Relaxed structures from a DFT study of Rh on Mo's site in free-standing monolayer 2H-MoS2

They can include metastable forms and reference structures, such as a clean host or a free molecule. Learned potentials proposed many of the starting structures, and made any amorphous part.

A slab (Mo35RhS72, charge +2, net moment 1 μB), relaxed in r2SCAN+rVV10:
108
Lattice="19.0338 0 0 -9.5169 16.4837 0 0 0 19" pbc="T T F"
S 6.369 1.841 7.94
S 9.526 1.836 7.941
S 12.688 1.833 7.941
S 15.864 1.822 7.946
S 3.214 1.856 7.938
S -1.577 4.566 7.942
S 1.595 4.588 7.931
S 4.779 4.595 7.94
S 7.944 4.586 7.941
S 11.108 4.581 7.942
S 14.275 4.572 7.943
S -3.175 7.316 7.945
S -0.002 7.319 7.945
S 3.177 7.325 7.942
S 6.353 7.33 7.941
S 9.522 7.329 7.941
S 12.688 7.325 7.941
S -4.768 10.075 7.944
S -1.594 10.068 7.943
S 1.579 10.066 7.943
S 4.753 10.064 7.943
S 7.932 10.071 7.941
S 11.098 10.076 7.943
S -6.351 12.835 7.941
S -3.179 12.822 7.944
S -0.01 12.817 7.943
S 3.154 12.809 7.941
S 6.314 12.797 7.94
S 9.51 12.828 7.945
S 7.855 15.525 7.941
S -4.745 15.57 7.93
S -1.585 15.571 7.942
S 1.576 15.567 7.943
S 4.723 15.553 7.941
S 0.028 1.78 7.994
S -7.96 15.618 7.993
Mo 3.234 0.035 9.5
Mo 6.352 0.008 9.5
Mo 9.515 0.005 9.5
Mo 12.676 0.003 9.501
Mo -1.577 2.744 9.502
Mo 14.276 2.74 9.501
Mo 1.648 2.782 9.501
Mo 4.79 2.765 9.5
Mo 7.947 2.755 9.5
Mo 11.108 2.75 9.5
Mo 0.006 5.483 9.501
Mo 3.183 5.496 9.5
Mo 6.36 5.504 9.5
Mo 9.526 5.499 9.5
Mo 12.692 5.494 9.5
Mo 15.863 5.479 9.501
Mo -1.59 8.234 9.5
Mo 1.586 8.234 9.5
Mo 4.763 8.237 9.5
Mo 7.937 8.244 9.5
Mo 11.105 8.244 9.5
Mo 14.27 8.238 9.5
Mo -3.181 10.988 9.5
Mo -0.008 10.984 9.5
Mo 3.165 10.981 9.501
Mo 6.341 10.975 9.501
Mo 9.511 10.993 9.501
Mo 12.677 10.998 9.5
Mo -7.928 13.746 9.5
Mo -4.765 13.747 9.5
Mo -1.592 13.739 9.5
Mo 1.576 13.733 9.501
Mo 4.734 13.722 9.502
Mo 7.887 13.717 9.502
Rh 9.375 16.4 9.502
Mo 6.306 16.456 9.503
S 0.029 1.78 11.008
S -7.959 15.618 11.007
S 6.369 1.841 11.059
S 9.525 1.836 11.059
S 12.687 1.833 11.061
S 15.864 1.823 11.058
S 3.215 1.856 11.062
S -1.577 4.566 11.06
S 1.595 4.588 11.07
S 4.779 4.594 11.059
S 7.944 4.586 11.058
S 11.108 4.582 11.059
S 14.275 4.573 11.058
S -3.175 7.317 11.055
S -0.002 7.32 11.056
S 3.176 7.324 11.058
S 6.353 7.33 11.059
S 9.522 7.328 11.059
S 12.689 7.325 11.059
S -4.768 10.075 11.055
S -1.594 10.068 11.056
S 1.578 10.065 11.057
S 4.753 10.064 11.058
S 7.932 10.07 11.06
S 11.099 10.075 11.058
S -6.35 12.835 11.059
S -3.179 12.821 11.055
S -0.01 12.817 11.057
S 3.153 12.809 11.061
S 6.314 12.797 11.063
S 9.511 12.828 11.057
S 7.857 15.525 11.064
S -4.745 15.57 11.07
S -1.585 15.571 11.058
S 1.575 15.567 11.058
S 4.723 15.552 11.063

A slab (Mo35RhS72, charge +2, net moment 1 μB), relaxed in r2SCAN+rVV10:
108
Lattice="19.0338 0 0 -9.5169 16.4837 0 0 0 19" pbc="T T F"
S 3.162 1.83 7.944
S 6.339 1.831 7.942
S 9.517 1.829 7.94
S 12.694 1.83 7.941
S 15.872 1.83 7.943
S 0 1.917 7.938
S -1.592 4.615 7.937
S 1.591 4.614 7.937
S 4.761 4.576 7.939
S 7.931 4.569 7.94
S 11.102 4.569 7.94
S 14.272 4.576 7.939
S -3.177 7.333 7.941
S 0 7.345 7.939
S 3.177 7.333 7.941
S 6.345 7.313 7.94
S 9.517 7.308 7.94
S 12.689 7.314 7.94
S 7.927 10.045 7.94
S 11.107 10.045 7.94
S -4.761 10.068 7.942
S -1.589 10.081 7.942
S 1.589 10.081 7.942
S 4.761 10.068 7.942
S -6.341 12.805 7.93
S -3.177 12.822 7.944
S 0 12.827 7.943
S 3.177 12.822 7.944
S 6.341 12.805 7.93
S 9.517 12.767 7.938
S -4.775 15.562 7.941
S -1.593 15.572 7.944
S 1.593 15.572 7.944
S 4.775 15.562 7.94
S -7.991 15.564 7.994
S 7.992 15.564 7.993
Mo 6.33 0.003 9.5
Mo 9.517 0.003 9.499
Mo 12.704 0.002 9.499
Rh 0 0.164 9.501
Mo 4.752 2.746 9.499
Mo 7.929 2.741 9.499
Mo 11.105 2.741 9.499
Mo 14.282 2.746 9.499
Mo -1.582 2.793 9.499
Mo 1.581 2.793 9.499
Mo 0 5.519 9.499
Mo 3.182 5.501 9.499
Mo 6.345 5.485 9.499
Mo 9.517 5.481 9.499
Mo 12.689 5.485 9.499
Mo 15.852 5.502 9.499
Mo -1.589 8.249 9.499
Mo 1.589 8.249 9.499
Mo 4.764 8.237 9.499
Mo 7.93 8.221 9.499
Mo 11.104 8.221 9.499
Mo 14.27 8.238 9.499
Mo 9.517 10.949 9.5
Mo -3.178 10.99 9.5
Mo 0 10.995 9.499
Mo 3.178 10.99 9.499
Mo 6.348 10.976 9.5
Mo 12.686 10.976 9.5
Mo -4.771 13.733 9.5
Mo -1.59 13.74 9.5
Mo 1.59 13.74 9.499
Mo 4.771 13.733 9.499
Mo 7.932 13.661 9.499
Mo 11.102 13.661 9.501
Mo -6.353 16.472 9.5
Mo 6.354 16.473 9.499
S -7.99 15.564 11.007
S 7.992 15.565 11.005
S 3.162 1.83 11.055
S 6.34 1.831 11.057
S 9.517 1.829 11.058
S 12.694 1.831 11.056
S 15.872 1.83 11.054
S -0.001 1.919 11.061
S -1.592 4.615 11.06
S 1.591 4.615 11.06
S 4.761 4.576 11.059
S 7.931 4.569 11.058
S 11.103 4.569 11.057
S 14.272 4.576 11.058
S -3.177 7.333 11.057
S 0 7.345 11.059
S 3.177 7.333 11.057
S 6.345 7.313 11.058
S 9.517 7.308 11.058
S 12.689 7.313 11.058
S 7.927 10.045 11.059
S 11.107 10.045 11.059
S -4.761 10.067 11.058
S -1.588 10.08 11.056
S 1.588 10.08 11.056
S 4.761 10.067 11.057
S -6.34 12.804 11.07
S -3.176 12.822 11.055
S 0 12.827 11.056
S 3.177 12.822 11.055
S 6.341 12.805 11.069
S 9.516 12.767 11.063
S -4.775 15.562 11.059
S -1.592 15.572 11.055
S 1.593 15.572 11.054
S 4.776 15.563 11.058

A slab (Mo35RhS72, net moment 1 μB), relaxed in r2SCAN+rVV10:
108
Lattice="19.0338 0 0 -9.5169 16.4837 0 0 0 19" pbc="T T F"
S 7.713 15.407 7.733
S 6.281 12.747 7.909
S 9.543 12.802 7.928
S 4.699 15.545 7.924
S 6.332 1.838 8.02
S 9.515 1.831 7.988
S 12.702 1.832 7.963
S 15.925 1.834 7.953
S -1.559 4.604 8.016
S 1.602 4.61 8.036
S 4.758 4.575 8.023
S 7.931 4.572 7.995
S 11.111 4.573 7.976
S 14.296 4.575 7.973
S -3.165 7.332 7.987
S 0.003 7.34 8.005
S 3.171 7.329 8.004
S 6.341 7.313 7.989
S 9.522 7.313 7.974
S 12.699 7.318 7.974
S 7.926 10.049 7.955
S -4.756 10.076 7.983
S -1.594 10.08 7.991
S 1.57 10.07 7.988
S 4.736 10.05 7.97
S 11.116 10.061 7.966
S -6.332 12.827 7.99
S -3.183 12.832 8
S -0.021 12.822 7.986
S 3.132 12.8 7.954
S -4.787 15.586 8.027
S -1.603 15.575 8.001
S 1.565 15.565 7.973
S 3.155 1.842 8.077
S 0.041 1.874 8.104
S -8.018 15.591 8.118
Mo 7.889 13.687 9.397
Mo 6.357 16.422 9.407
Mo 9.517 0 9.544
Mo 11.118 2.743 9.53
Mo 14.305 2.731 9.513
Mo -3.172 5.503 9.545
Mo 9.528 5.489 9.537
Mo 12.702 5.484 9.53
Mo -4.759 8.242 9.537
Mo 4.76 8.245 9.547
Mo 7.936 8.234 9.529
Mo 11.109 8.233 9.527
Mo -3.179 10.993 9.548
Mo -0.009 10.995 9.547
Mo 3.162 10.987 9.531
Mo 6.329 10.964 9.51
Mo 9.511 10.975 9.503
Mo 12.689 10.984 9.537
Mo 1.575 13.734 9.531
Mo 4.734 13.713 9.481
Mo 11.106 13.693 9.548
Mo 3.165 16.478 9.514
Mo 6.342 0.005 9.572
Mo 7.94 2.747 9.557
Mo -1.544 2.781 9.576
Mo 1.597 2.836 9.646
Mo 4.768 2.758 9.596
Mo 0.012 5.533 9.581
Mo 3.189 5.523 9.582
Mo 6.354 5.496 9.559
Mo -1.59 8.254 9.552
Mo 1.585 8.256 9.559
Mo -4.762 13.741 9.565
Mo -1.593 13.74 9.553
Mo -6.34 16.473 9.622
Rh 0.274 0.311 9.805
S 8.011 15.574 10.882
S 15.888 1.757 11.043
S 6.343 12.823 11.024
S 9.465 12.82 11.036
S 4.789 15.553 11.02
S 6.368 1.835 11.13
S 9.54 1.831 11.099
S 12.717 1.821 11.073
S -1.601 4.619 11.119
S 4.781 4.602 11.136
S 7.952 4.582 11.107
S 11.119 4.571 11.088
S 14.283 4.553 11.084
S -3.182 7.335 11.101
S 6.359 7.337 11.101
S 9.526 7.324 11.086
S 12.69 7.316 11.086
S -0.006 7.365 11.125
S 3.184 7.363 11.122
S -4.766 10.068 11.097
S -1.594 10.085 11.106
S 1.584 10.092 11.104
S 4.758 10.083 11.09
S 7.93 10.072 11.071
S 11.09 10.068 11.077
S -6.348 12.799 11.113
S -3.173 12.818 11.111
S 0 12.826 11.101
S 3.174 12.824 11.076
S -4.736 15.558 11.143
S -1.576 15.569 11.112
S 1.598 15.566 11.087
S 3.198 1.851 11.171
S 1.609 4.676 11.168
S -7.887 15.523 11.186
S 0.012 2.038 11.267

A slab (Mo35RhS72, net moment 1 μB), relaxed in r2SCAN+rVV10:
108
Lattice="19.0338 0 0 -9.5169 16.4837 0 0 0 19" pbc="T T F"
S 9.523 1.833 7.945
S 12.683 1.83 7.941
S 15.854 1.819 7.943
S 3.237 1.863 7.936
S -1.571 4.563 7.928
S 1.595 4.565 7.929
S 4.777 4.6 7.948
S 7.942 4.587 7.948
S 11.107 4.584 7.945
S 14.278 4.579 7.941
S -3.172 7.321 7.943
S 0.001 7.314 7.946
S 3.172 7.322 7.943
S 6.351 7.335 7.947
S 9.521 7.335 7.948
S 12.689 7.332 7.944
S -4.763 10.079 7.949
S -1.592 10.068 7.945
S 1.576 10.064 7.944
S 4.747 10.063 7.946
S 7.931 10.079 7.949
S -6.342 12.838 7.945
S -0.012 12.813 7.946
S 3.147 12.804 7.942
S 6.309 12.796 7.944
S 4.709 15.545 7.936
S 7.816 15.511 7.917
S -4.738 15.573 7.932
S -1.583 15.565 7.946
S 1.569 15.56 7.943
S 0.028 1.692 8.034
S 6.374 1.835 7.95
S 11.101 10.086 7.951
S -3.177 12.823 7.952
S 9.514 12.84 7.956
S -7.95 15.631 8.01
Mo 3.269 0.071 9.506
Mo 11.107 2.749 9.499
Mo 14.271 2.745 9.495
Mo 1.683 2.759 9.499
Mo 4.798 2.77 9.504
Mo 7.949 2.754 9.504
Mo 17.434 2.757 9.494
Mo -3.162 5.484 9.495
Mo 0.007 5.473 9.496
Mo 3.171 5.498 9.501
Mo 6.359 5.508 9.504
Mo 9.526 5.502 9.503
Mo 12.694 5.499 9.498
Mo -4.759 8.242 9.5
Mo -1.588 8.235 9.498
Mo 1.585 8.234 9.5
Mo 4.756 8.238 9.503
Mo 7.935 8.251 9.505
Mo 11.106 8.25 9.503
Mo -6.347 11.003 9.505
Mo -3.175 10.987 9.503
Mo -0.008 10.981 9.502
Mo 3.159 10.978 9.502
Mo 6.331 10.976 9.504
Mo 9.512 11.002 9.506
Mo -7.91 13.748 9.506
Mo -4.76 13.749 9.507
Mo -1.588 13.736 9.505
Mo 1.571 13.728 9.502
Mo 4.723 13.719 9.501
Mo 7.877 13.718 9.503
Rh 9.354 16.28 9.501
Mo -3.157 16.478 9.506
Mo -0.002 16.482 9.503
Mo 3.15 16.477 9.498
Mo 6.268 16.468 9.497
S 0.024 1.696 10.96
S 15.855 1.821 11.046
S 14.28 4.578 11.05
S -0.001 7.311 11.049
S -7.953 15.634 10.999
S 6.374 1.836 11.06
S 9.527 1.833 11.059
S 12.687 1.831 11.054
S 3.233 1.867 11.07
S -1.572 4.562 11.06
S 1.591 4.566 11.067
S 4.774 4.602 11.058
S 7.943 4.587 11.059
S 11.111 4.582 11.055
S -3.17 7.316 11.052
S 3.169 7.322 11.059
S 6.35 7.335 11.06
S 9.523 7.333 11.059
S 12.692 7.329 11.057
S -4.761 10.075 11.058
S -1.591 10.064 11.058
S 1.575 10.062 11.058
S 4.745 10.063 11.06
S 7.93 10.079 11.061
S 11.101 10.084 11.059
S -6.343 12.837 11.067
S -3.175 12.821 11.059
S -0.009 12.812 11.06
S 3.147 12.805 11.061
S 6.307 12.798 11.061
S 9.512 12.841 11.054
S 4.71 15.548 11.062
S 7.814 15.516 11.083
S -4.738 15.574 11.082
S -1.58 15.565 11.064
S 1.572 15.561 11.059

A slab (Mo35RhS72, net moment 1 μB), relaxed in r2SCAN+rVV10:
108
Lattice="19.0338 0 0 -9.5169 16.4837 0 0 0 19" pbc="T T F"
S 15.866 1.82 7.949
S 3.134 12.796 7.949
S 4.678 15.538 7.933
S 7.755 15.473 7.869
S 0.047 1.772 7.996
S 6.376 1.837 7.972
S 9.524 1.835 7.963
S 12.683 1.831 7.951
S 3.243 1.854 7.972
S -1.568 4.554 7.96
S 1.607 4.572 7.953
S 4.782 4.598 7.97
S 7.946 4.59 7.967
S 11.11 4.587 7.962
S 14.281 4.574 7.959
S -3.172 7.314 7.967
S -0.001 7.309 7.967
S 3.173 7.323 7.963
S 6.355 7.337 7.966
S 9.525 7.339 7.967
S 12.691 7.334 7.966
S -4.768 10.082 7.973
S -1.598 10.064 7.966
S 1.57 10.057 7.961
S 4.743 10.058 7.959
S 7.936 10.085 7.964
S 11.099 10.095 7.972
S -3.184 12.824 7.975
S -0.02 12.808 7.962
S 6.296 12.782 7.951
S -6.354 12.857 7.987
S 9.523 12.862 7.979
S -4.75 15.582 7.976
S -1.589 15.565 7.965
S 1.556 15.558 7.954
S -7.988 15.671 8.096
Rh 9.149 16.418 9.425
Mo 6.364 -0.001 9.531
Mo -1.553 2.722 9.506
Mo 11.111 2.75 9.515
Mo 14.278 2.735 9.505
Mo 1.693 2.766 9.528
Mo 4.806 2.771 9.532
Mo 7.954 2.757 9.524
Mo 0.012 5.472 9.519
Mo 3.179 5.502 9.523
Mo 6.364 5.512 9.524
Mo 9.529 5.506 9.521
Mo 12.697 5.496 9.518
Mo 15.872 5.473 9.516
Mo -4.759 8.24 9.523
Mo -1.588 8.23 9.521
Mo 1.584 8.23 9.52
Mo 4.757 8.239 9.52
Mo 7.938 8.256 9.522
Mo 11.107 8.255 9.524
Mo -6.352 11.007 9.53
Mo -3.177 10.987 9.526
Mo -0.012 10.978 9.52
Mo 3.154 10.975 9.515
Mo 6.328 10.973 9.516
Mo 9.51 11.014 9.524
Mo -1.591 13.734 9.524
Mo 1.565 13.724 9.514
Mo 4.709 13.713 9.504
Mo 7.86 13.728 9.504
Mo -4.756 13.752 9.54
Mo 6.268 16.432 9.481
Mo -0.005 16.482 9.519
Mo 3.14 16.477 9.506
Mo 3.252 0.069 9.563
Mo -7.918 13.787 9.55
S 0.062 1.737 11.007
S 15.87 1.801 11.044
S 6.383 1.841 11.086
S 9.532 1.834 11.076
S 12.693 1.827 11.066
S 3.24 1.877 11.107
S -1.568 4.538 11.069
S 1.602 4.578 11.092
S 4.783 4.606 11.082
S 7.949 4.591 11.079
S 11.114 4.582 11.074
S 14.283 4.562 11.068
S -3.17 7.308 11.073
S -0.001 7.307 11.073
S 3.173 7.326 11.08
S 6.354 7.34 11.079
S 9.524 7.338 11.078
S 12.692 7.328 11.077
S -4.764 10.075 11.08
S -1.593 10.061 11.078
S 1.574 10.06 11.075
S 4.743 10.064 11.075
S 7.929 10.087 11.078
S 11.095 10.091 11.081
S -6.345 12.84 11.093
S -3.172 12.818 11.084
S -0.011 12.809 11.077
S 3.142 12.803 11.072
S 6.295 12.797 11.064
S 9.498 12.863 11.072
S 4.7 15.544 11.061
S 7.803 15.515 11.06
S -7.865 15.597 11.131
S -4.722 15.577 11.113
S -1.576 15.564 11.084
S 1.569 15.559 11.071

A slab (Mo35RhS72, net moment 3 μB), relaxed in r2SCAN+rVV10:
108
Lattice="19.0338 0 0 -9.5169 16.4837 0 0 0 19" pbc="T T F"
S 3.179 1.837 7.944
S 6.351 1.832 7.942
S 9.521 1.831 7.943
S 12.694 1.83 7.945
S 0.023 1.887 7.949
S -1.584 4.6 7.941
S 1.594 4.616 7.934
S 4.765 4.585 7.942
S 7.935 4.578 7.943
S 11.107 4.576 7.944
S 14.279 4.575 7.945
S -3.173 7.331 7.944
S 0 7.34 7.942
S 3.175 7.336 7.941
S 6.347 7.325 7.943
S 9.52 7.322 7.944
S 12.691 7.323 7.944
S -4.758 10.073 7.942
S -1.588 10.077 7.942
S 1.582 10.076 7.942
S 4.751 10.066 7.942
S 7.928 10.065 7.943
S 11.105 10.067 7.943
S -6.338 12.816 7.937
S -3.17 12.819 7.942
S -0.004 12.82 7.942
S 3.16 12.814 7.943
S 6.316 12.795 7.935
S 9.515 12.811 7.945
S 7.894 15.52 7.95
S -4.752 15.564 7.936
S -1.585 15.567 7.942
S 1.582 15.566 7.944
S 4.74 15.555 7.942
S 15.874 1.824 7.955
S -7.934 15.569 7.956
Mo 3.2 0.006 9.494
Mo 9.516 0 9.5
Rh 18.755 0.161 9.509
Mo 7.936 2.747 9.499
Mo 11.107 2.745 9.5
Mo 14.281 2.744 9.502
Mo -1.565 2.785 9.502
Mo 1.623 2.805 9.499
Mo 4.768 2.753 9.497
Mo -3.173 5.501 9.501
Mo 0.003 5.515 9.5
Mo 3.179 5.511 9.499
Mo 6.349 5.495 9.499
Mo 9.521 5.492 9.499
Mo 12.693 5.492 9.5
Mo -4.759 8.242 9.5
Mo -1.587 8.249 9.5
Mo 1.587 8.248 9.5
Mo 4.759 8.241 9.499
Mo 7.932 8.237 9.499
Mo 11.106 8.237 9.499
Mo -6.341 10.986 9.498
Mo -3.172 10.989 9.499
Mo -0.003 10.991 9.5
Mo 3.167 10.985 9.5
Mo 6.334 10.974 9.5
Mo 9.517 10.978 9.499
Mo -4.756 13.735 9.497
Mo -1.586 13.736 9.499
Mo 1.579 13.734 9.5
Mo 4.742 13.724 9.501
Mo 7.899 13.675 9.501
Mo 11.111 13.709 9.495
Mo 6.322 16.446 9.503
Mo -3.168 16.482 9.498
Mo 3.166 16.481 9.501
S 3.181 1.835 11.05
S 15.874 1.824 11.049
S -7.943 15.575 11.026
S 6.35 1.832 11.054
S 9.52 1.831 11.056
S 12.693 1.83 11.057
S 0.023 1.892 11.056
S -1.584 4.603 11.061
S 1.595 4.616 11.064
S 4.765 4.584 11.054
S 7.935 4.578 11.055
S 11.106 4.577 11.056
S 14.279 4.576 11.056
S -3.173 7.332 11.056
S 0 7.34 11.058
S 3.175 7.335 11.058
S 6.347 7.324 11.055
S 9.52 7.323 11.055
S 12.691 7.324 11.056
S -4.758 10.074 11.056
S -1.588 10.077 11.057
S 1.582 10.075 11.057
S 4.751 10.066 11.058
S 7.929 10.065 11.055
S 11.105 10.068 11.055
S -6.34 12.819 11.057
S -3.172 12.82 11.054
S -0.005 12.82 11.057
S 3.159 12.813 11.058
S 6.317 12.794 11.066
S 9.518 12.812 11.051
S 7.89 15.517 11.057
S -4.755 15.564 11.056
S -1.587 15.567 11.055
S 1.58 15.566 11.057
S 4.739 15.554 11.061

A slab (Mo35RhS72, net moment 3 μB), relaxed in r2SCAN+rVV10:
108
Lattice="19.0338 0 0 -9.5169 16.4837 0 0 0 19" pbc="T T F"
S 3.18 1.835 7.946
S 6.35 1.831 7.946
S 9.517 1.831 7.945
S 12.685 1.831 7.945
S 15.856 1.835 7.946
S -1.584 4.598 7.936
S 1.586 4.598 7.936
S 4.761 4.583 7.946
S 7.932 4.579 7.946
S 11.103 4.579 7.945
S 14.274 4.583 7.945
S -3.172 7.33 7.946
S 0.001 7.335 7.946
S 3.173 7.33 7.946
S 6.345 7.326 7.945
S 9.518 7.325 7.945
S 12.69 7.326 7.945
S -4.754 10.071 7.946
S -1.584 10.074 7.946
S 1.585 10.074 7.946
S 4.755 10.07 7.946
S 7.929 10.069 7.945
S 11.107 10.069 7.946
S -6.326 12.811 7.936
S -3.163 12.815 7.947
S 0 12.819 7.946
S 3.164 12.815 7.946
S 6.327 12.811 7.935
S 9.518 12.812 7.944
S -4.741 15.557 7.936
S -1.582 15.566 7.946
S 1.583 15.565 7.946
S 4.742 15.556 7.935
S 0.002 1.853 7.96
S -7.91 15.556 7.958
S 7.913 15.556 7.958
Mo 3.221 0.002 9.497
Mo 9.518 -0.001 9.502
Mo 15.814 0.002 9.496
Mo 7.934 2.747 9.501
Mo 11.102 2.747 9.501
Mo 1.613 2.787 9.497
Mo 4.766 2.751 9.501
Mo 14.269 2.751 9.5
Mo 17.422 2.787 9.497
Mo -3.172 5.501 9.502
Mo 0.001 5.505 9.501
Mo 3.173 5.501 9.502
Mo 6.347 5.496 9.501
Mo 9.518 5.494 9.501
Mo 12.689 5.496 9.501
Mo -4.758 8.242 9.502
Mo -1.586 8.246 9.503
Mo 1.588 8.245 9.503
Mo 4.759 8.241 9.502
Mo 7.931 8.239 9.501
Mo 11.105 8.239 9.501
Mo -6.338 10.985 9.503
Mo -3.169 10.986 9.504
Mo 0.001 10.989 9.504
Mo 3.17 10.986 9.503
Mo 6.339 10.985 9.502
Mo 9.518 10.98 9.5
Mo -4.748 13.731 9.501
Mo -1.582 13.735 9.504
Mo 1.583 13.735 9.503
Mo 4.749 13.73 9.5
Mo 7.91 13.693 9.495
Mo 11.125 13.693 9.496
Mo -3.165 16.48 9.503
Mo 3.167 16.48 9.502
Rh 0.001 0.004 9.578
S 0 1.828 11.023
S -7.938 15.572 11.02
S 7.938 15.571 11.02
S 3.179 1.835 11.052
S 6.35 1.831 11.057
S 9.518 1.832 11.058
S 12.685 1.831 11.056
S 15.856 1.834 11.051
S -1.585 4.595 11.064
S 1.586 4.595 11.064
S 4.762 4.583 11.057
S 7.933 4.579 11.057
S 11.103 4.579 11.057
S 14.273 4.582 11.056
S -3.173 7.329 11.059
S 0.001 7.334 11.059
S 3.174 7.33 11.059
S 6.346 7.325 11.058
S 9.518 7.325 11.057
S 12.689 7.325 11.058
S -4.755 10.07 11.06
S -1.584 10.074 11.061
S 1.586 10.074 11.061
S 4.756 10.07 11.059
S 7.929 10.069 11.056
S 11.106 10.069 11.057
S -6.33 12.813 11.065
S -3.165 12.816 11.06
S 0.001 12.819 11.061
S 3.166 12.816 11.059
S 6.331 12.813 11.064
S 9.517 12.814 11.05
S -4.744 15.559 11.065
S -1.581 15.567 11.06
S 1.583 15.566 11.059
S 4.745 15.559 11.064

A slab (Mo35RhS72, charge +1), relaxed in r2SCAN+rVV10:
108
Lattice="19.0338 0 0 -9.5169 16.4837 0 0 0 19" pbc="T T F"
S 6.383 1.841 7.945
S 9.531 1.835 7.943
S 12.691 1.829 7.94
S 15.873 1.811 7.946
S 3.254 1.877 7.929
S -1.564 4.546 7.943
S 1.606 4.574 7.928
S 4.787 4.607 7.944
S 7.95 4.59 7.944
S 11.114 4.583 7.943
S 14.283 4.568 7.943
S -3.172 7.311 7.947
S -0.001 7.31 7.947
S 3.174 7.324 7.942
S 6.355 7.336 7.944
S 9.526 7.334 7.944
S 12.692 7.328 7.943
S -4.771 10.081 7.948
S -1.599 10.066 7.945
S 1.572 10.061 7.945
S 4.744 10.06 7.944
S 7.931 10.076 7.943
S 11.098 10.086 7.946
S -3.187 12.828 7.949
S -0.018 12.814 7.945
S 3.141 12.802 7.94
S 6.297 12.785 7.94
S 9.506 12.84 7.949
S -6.361 12.855 7.946
S 4.704 15.543 7.939
S 7.801 15.492 7.914
S -4.753 15.586 7.93
S -1.588 15.569 7.943
S 1.567 15.561 7.943
S 0.057 1.727 8.017
S -7.992 15.667 8.019
Mo 6.355 0.004 9.502
Mo 9.513 0.001 9.501
Mo 3.247 0.091 9.502
Mo -1.558 2.723 9.498
Mo 11.115 2.749 9.5
Mo 14.282 2.733 9.498
Mo 1.703 2.766 9.5
Mo 4.811 2.777 9.502
Mo 7.958 2.758 9.501
Mo 0.014 5.469 9.499
Mo 3.181 5.501 9.501
Mo 6.368 5.512 9.502
Mo 9.532 5.503 9.501
Mo 12.699 5.494 9.499
Mo 15.873 5.47 9.499
Mo -1.589 8.231 9.5
Mo 1.585 8.231 9.501
Mo 4.758 8.237 9.502
Mo 11.108 8.25 9.501
Mo 14.273 8.24 9.5
Mo 7.939 8.25 9.502
Mo -3.183 10.991 9.502
Mo -0.014 10.981 9.501
Mo 3.156 10.976 9.501
Mo 6.331 10.97 9.502
Mo 9.509 11.001 9.502
Mo 12.674 11.011 9.502
Mo -1.596 13.74 9.502
Mo 1.567 13.728 9.501
Mo 4.718 13.713 9.501
Mo 7.866 13.712 9.501
Mo -7.937 13.772 9.502
Mo -4.773 13.761 9.502
Rh 9.275 16.344 9.5
Mo 6.291 16.439 9.499
Mo 3.149 16.481 9.5
S 0.055 1.728 10.982
S -7.994 15.668 10.983
S 6.384 1.841 11.059
S 9.532 1.835 11.059
S 12.692 1.83 11.058
S 15.873 1.812 11.051
S 3.252 1.878 11.074
S -1.565 4.546 11.055
S 1.605 4.574 11.072
S 4.787 4.607 11.059
S 7.951 4.59 11.059
S 11.116 4.582 11.057
S 14.284 4.567 11.054
S -3.172 7.31 11.053
S -0.001 7.308 11.053
S 3.173 7.324 11.06
S 6.355 7.336 11.06
S 9.527 7.333 11.058
S 12.693 7.327 11.057
S -4.771 10.08 11.054
S -1.599 10.065 11.057
S 1.572 10.061 11.058
S 4.744 10.06 11.06
S 7.931 10.076 11.06
S 11.098 10.085 11.057
S -3.187 12.827 11.055
S -0.017 12.813 11.058
S 3.141 12.803 11.062
S 6.297 12.786 11.062
S 9.505 12.84 11.054
S -6.362 12.855 11.058
S 4.705 15.545 11.06
S 7.8 15.493 11.086
S -4.753 15.586 11.075
S -1.587 15.57 11.061
S 1.568 15.562 11.059
